Relaxed structures: Im-3m Na(100) on Cmce Ba2PdF6(100)

2 cells of Na(100) on 1 of Ba2PdF6(100), with [011] along [001]; the film is strained by +3.8% and +3.8% in the plane and −4.3% along its normal. The learned potential PET-MAD placed the film on the substrate, for up to three pairs of terminations. DFT then relaxed up to 6 Å on each side of the interface, with the rest of the substrate held and the rest of the film rigid, and the same atoms of each slab alone.

The interface (Ba12F36Na12Pd6), relaxed in r2SCAN+rVV10:
66
Lattice="6.1398 0 0 0 6.141 0 0 0 50.4" pbc="T T F"
F 1.495 1.486 6.939
F 4.655 4.646 6.943
Ba 0.005 3.067 8.162
Ba 3.072 6.137 8.161
F 5.14 1 9.508
F 1.003 5.144 9.502
F 2.086 2.078 9.565
F 4.071 4.059 9.571
Pd 0.001 0 10.916
Pd 3.074 3.067 10.946
F 5.154 0.982 12.331
F 2.084 2.089 12.331
F 4.056 4.052 12.331
F 0.986 5.159 12.331
Ba 3.07 0 13.661
Ba 0 3.071 13.661
F 1.535 1.502 15.19
F 4.605 1.568 15.19
F 1.535 4.573 15.19
F 4.605 4.639 15.19
Ba 0 0 16.719
Ba 3.07 3.071 16.719
F 4.056 0.982 18.049
F 0.986 2.089 18.049
F 5.154 4.052 18.049
F 2.084 5.159 18.049
Pd 3.07 0 19.453
Pd 0 3.071 19.453
F 4.056 0.982 20.856
F 0.986 2.089 20.856
F 5.154 4.052 20.856
F 2.084 5.159 20.856
Ba 0 0 22.186
Ba 3.07 3.071 22.186
F 1.535 1.502 23.715
F 4.605 1.568 23.715
F 1.535 4.573 23.715
F 4.605 4.639 23.715
Ba 3.07 0 25.244
Ba 0 3.071 25.244
F 2.184 2.186 26.479
F 5.122 1.026 26.617
F 1.025 5.128 26.615
F 4.167 4.165 26.711
Pd 0.055 0.057 28.041
Pd 3.092 3.092 27.998
F 2.029 2.03 29.347
F 5.237 1.144 29.56
F 3.95 3.952 29.636
F 1.142 5.24 29.559
Ba 3.214 0.096 30.543
Ba 0.095 3.216 30.542
F 5.104 5.105 31.999
F 1.547 1.549 32.209
Na 0.163 0.166 33.309
Na 2.692 2.695 33.684
Na 5.862 3.123 35.617
Na 3.115 5.864 35.617
Na 2.878 2.882 37.527
Na 6.129 6.137 37.488
Na 6.037 2.974 39.585
Na 2.967 6.044 39.585
Na 2.955 2.959 41.575
Na 6.025 6.029 41.575
Na 6.025 2.963 43.573
Na 2.956 6.034 43.573

The strained slab of Im-3m Na(100) alone (Na12), relaxed in r2SCAN+rVV10:
12
Lattice="6.1398 0 0 0 6.141 0 0 0 23.04" pbc="T T F"
Na 2.967 2.968 6.537
Na 6.038 6.051 6.549
Na 6.033 2.976 8.556
Na 2.965 6.041 8.557
Na 2.964 2.966 10.519
Na 6.034 6.045 10.521
Na 6.034 2.973 12.515
Na 2.964 6.043 12.515
Na 2.952 2.958 14.505
Na 6.022 6.029 14.505
Na 6.022 2.962 16.503
Na 2.952 6.033 16.503
